Relaxed structures: P63mc InN(10-10) on P63mc AlN(10-10)

3 cells of InN(10-10) on 4 of AlN(10-10), with [0001] along [1-21-3]; the film is strained by +4.5% and −2.9% in the plane and −0.4% along its normal. The learned potential PET-MAD placed the film on the substrate, for up to three pairs of terminations. DFT then relaxed up to 6 Å on each side of the interface, with the rest of the substrate held and the rest of the film rigid, and the same atoms of each slab alone.

The strained slab of P63mc InN(10-10) alone (48 In and 48 N atoms), relaxed in r2SCAN+rVV10:
96
Lattice="3.1016 4.9718 0 -9.3047 4.9718 0 0 0 35.84" pbc="T T F"
N -1.273 1.916 6.756
N -4.374 3.573 6.756
N -7.476 5.23 6.756
In 0.729 5.193 7.03
In -2.372 6.85 7.029
In -5.474 8.507 7.03
In 0.621 1.72 7.665
In -2.481 3.377 7.665
In -5.582 5.034 7.665
N 1.83 3.527 7.755
N -1.272 5.184 7.756
N -4.373 6.841 7.756
N 0.275 1.075 9.776
N -2.827 2.733 9.776
In 2.198 4.223 9.836
N -5.928 4.39 9.776
In -0.903 5.88 9.836
In -4.005 7.538 9.836
In -0.927 2.538 10.785
In -4.028 4.196 10.785
N 0.274 4.372 10.803
In -7.13 5.853 10.785
N -2.828 6.029 10.803
N -5.929 7.686 10.802
N -1.277 1.901 12.831
N -4.378 3.558 12.831
In 0.636 5.036 12.831
N -7.48 5.215 12.831
In -2.466 6.693 12.831
In -5.567 8.35 12.831
In 0.634 1.722 13.852
In -2.467 3.379 13.852
N 1.825 3.556 13.852
In -5.569 5.036 13.852
N -1.277 5.214 13.852
N -4.379 6.871 13.852
N 0.274 1.072 15.883
N -2.828 2.729 15.883
In 2.187 4.207 15.883
N -5.929 4.387 15.883
In -0.915 5.864 15.883
In -4.017 7.522 15.883
In -0.916 2.55 16.905
In -4.018 4.208 16.905
N 0.274 4.385 16.905
In -7.12 5.865 16.905
N -2.828 6.042 16.905
N -5.929 7.699 16.905
N -1.277 1.901 18.936
N -4.378 3.558 18.936
In 0.636 5.036 18.936
N -7.48 5.215 18.936
In -2.466 6.693 18.936
In -5.567 8.35 18.936
In 0.634 1.722 19.957
In -2.467 3.379 19.957
N 1.825 3.556 19.957
In -5.569 5.036 19.957
N -1.277 5.214 19.957
N -4.379 6.871 19.957
N 0.274 1.072 21.988
N -2.828 2.729 21.988
In 2.187 4.207 21.988
N -5.929 4.387 21.988
In -0.915 5.864 21.988
In -4.017 7.522 21.988
In -0.916 2.55 23.009
In -4.018 4.208 23.009
N 0.274 4.385 23.009
In -7.12 5.865 23.009
N -2.828 6.042 23.009
N -5.929 7.699 23.009
N -1.282 1.887 25.041
N -4.384 3.544 25.041
N -7.485 5.201 25.041
In 0.623 5.02 25.052
In -2.479 6.677 25.052
In -5.58 8.334 25.052
In 0.639 1.735 25.998
In -2.462 3.393 25.998
In -5.564 5.05 25.998
N 1.823 3.558 26.066
N -1.279 5.215 26.066
N -4.381 6.872 26.066
N 0.268 1.037 28.093
N -2.833 2.694 28.093
N -5.935 4.352 28.093
In 2.165 4.195 28.174
In -0.937 5.852 28.174
In -4.038 7.509 28.174
In -0.832 2.703 28.798
In -3.934 4.36 28.798
In -7.035 6.018 28.798
N 0.27 4.389 29.081
N -2.832 6.047 29.081
N -5.933 7.704 29.081
